Relaxed crystal structures

AgIn3P2Se2 (P-4m2), relaxed in HSE06+D3:
{"group": "P-4m2", "cell": {"a": 4.135, "c": 12.078}, "sites": [["Ag", "1a", 0, 0, 0], ["In", "1d", 0, 0, 0.5], ["In", "2f", 0.5, 0.5, 0.2602], ["P", "2g", 0, 0.5, 0.3798], ["Se", "2g", 0, 0.5, 0.8678]]}

InPSe2S2 (C2), relaxed in HSE06+D3:
{"group": "I2", "cell": {"a": 5.619, "b": 9.256, "c": 5.713, "beta": 88.8}, "sites": [["P", "2a", 0, 0, 0], ["In", "2b", 0.5, 0.2447, 0], ["S", "4c", 0.1902, 0.1143, 0.2373], ["Se", "4c", 0.7369, 0.8723, 0.2003]]}

InGaSeS2 (P-3m1), relaxed in HSE06+D3:
{"group": "P-3m1", "cell": {"a": 3.796, "c": 18.172}, "sites": [["S", "2d", "1/3", "2/3", 0.0779], ["In", "2c", 0, 0, 0.1442], ["S", "2d", "2/3", "1/3", 0.2336], ["Ga", "2d", "2/3", "1/3", 0.3535], ["Se", "2d", "1/3", "2/3", 0.4139]]}

InGaSeS2 (R-3m), relaxed in HSE06+D3:
{"group": "R-3m", "cell": {"a": 3.797, "c": 54.648}, "sites": [["S", "6c", 0, 0, 0.693], ["In", "6c", 0, 0, 0.3817], ["S", "6c", 0, 0, 0.0781], ["Ga", "6c", 0, 0, 0.118], ["Se", "6c", 0, 0, 0.8047]]}

InPSe2S2 (P1), relaxed in HSE06+D3:
{"group": "P1", "cell": {"a": 5.655, "b": 5.665, "c": 6.19, "alpha": 117.72, "beta": 118.02, "gamma": 90.27}, "sites": [["P", "1a", 0, 0, 0], ["In", "1a", 0.2534, 0.7349, 0.4994], ["S", "1a", 0.3604, 0.3081, 0.2329], ["S", "1a", 0.6851, 0.1133, 0.763], ["Se", "1a", 0.8682, 0.9235, 0.2501], ["Se", "1a", 0.0691, 0.6081, 0.7539]]}

In3P3Se4S8 (C2), relaxed in HSE06+D3:
{"group": "I2", "cell": {"a": 5.615, "b": 9.193, "c": 16.864, "beta": 90.14}, "sites": [["P", "2a", 0, 0, 0], ["In", "2b", 0.5, 0.2637, 0], ["P", "4c", 0.5051, 0.5189, 0.1694], ["In", "4c", -0.0031, 0.7621, 0.1676], ["Se", "4c", 0.2011, 0.1256, 0.0882], ["Se", "4c", 0.7692, 0.3982, 0.1002], ["S", "4c", 0.7572, 0.8832, 0.0634], ["S", "4c", 0.6971, 0.6358, 0.2503], ["S", "4c", 0.3113, 0.6372, 0.0901], ["S", "4c", 0.2669, 0.3963, 0.2316]]}

InPSe2S2 (P21), relaxed in HSE06+D3:
{"group": "P2_1", "cell": {"a": 5.668, "b": 9.297, "c": 5.639, "beta": 90.15}, "sites": [["P", "2a", 0.7427, 0, 0.7395], ["In", "2a", 0.2638, 0.2493, 0.746], ["Se", "2a", 0.9467, 0.1239, 0.0009], ["Se", "2a", 0.4786, 0.8781, 0.9416], ["S", "2a", 0.5547, 0.1175, 0.4989], ["S", "2a", 0.9788, 0.8807, 0.5512]]}

In2P2Se3S5 (P21), relaxed in HSE06+D3:
{"group": "P2_1", "cell": {"a": 5.59, "b": 9.236, "c": 11.331, "beta": 89.2}, "sites": [["P", "2a", 0.2523, 0, 0.1267], ["In", "2a", 0.7516, 0.2464, 0.1262], ["P", "2a", 0.751, 0.4987, 0.3814], ["In", "2a", 0.2464, 0.7444, 0.3804], ["Se", "2a", 0.9873, 0.8712, 0.2258], ["Se", "2a", 0.5157, 0.873, 0.0251], ["Se", "2a", 0.0156, 0.3751, 0.2779], ["S", "2a", 0.4446, 0.1146, 0.2464], ["S", "2a", 0.0605, 0.1149, 0.0069], ["S", "2a", 0.9425, 0.6133, 0.5014], ["S", "2a", 0.5597, 0.6162, 0.263], ["S", "2a", 0.5093, 0.3779, 0.475]]}

In2P2Se3S5 (Cm), relaxed in HSE06+D3:
{"group": "Cm", "cell": {"a": 11.39, "b": 8.076, "c": 5.982, "beta": 92.82}, "sites": [["In", "4b", 0, 0.2562, 0], ["P", "2a", 0.3002, 0, 0.1805], ["P", "2a", 0.6974, 0, 0.8257], ["Se", "2a", 0.108, 0, 0.2393], ["Se", "2a", 0.8902, 0, 0.7675], ["Se", "2a", 0.3495, 0, 0.8268], ["S", "2a", 0.648, 0, 0.151], ["S", "4b", 0.3641, 0.2109, 0.3226], ["S", "4b", 0.6365, 0.2109, 0.6795]]}

In2P2Se3S5 (P2), relaxed in HSE06+D3:
{"group": "P2", "cell": {"a": 5.629, "b": 9.196, "c": 11.305, "beta": 89.89}, "sites": [["P", "1a", 0, 0, 0], ["In", "1c", 0.5, 0.2623, 0], ["P", "2e", 0.5053, 0.5078, 0.2597], ["In", "2e", 0.9955, 0.7509, 0.2579], ["P", "1b", 0, 0.0041, 0.5], ["In", "1d", 0.5, 0.2497, 0.5], ["Se", "2e", 0.1985, 0.1252, 0.1322], ["Se", "2e", 0.736, 0.8727, 0.0993], ["Se", "2e", 0.7679, 0.3883, 0.1542], ["S", "2e", 0.6974, 0.6217, 0.3811], ["S", "2e", 0.3108, 0.6261, 0.1419], ["S", "2e", 0.2654, 0.3843, 0.3511], ["S", "2e", 0.8062, 0.1223, 0.3815], ["S", "2e", 0.2385, 0.8865, 0.4039]]}
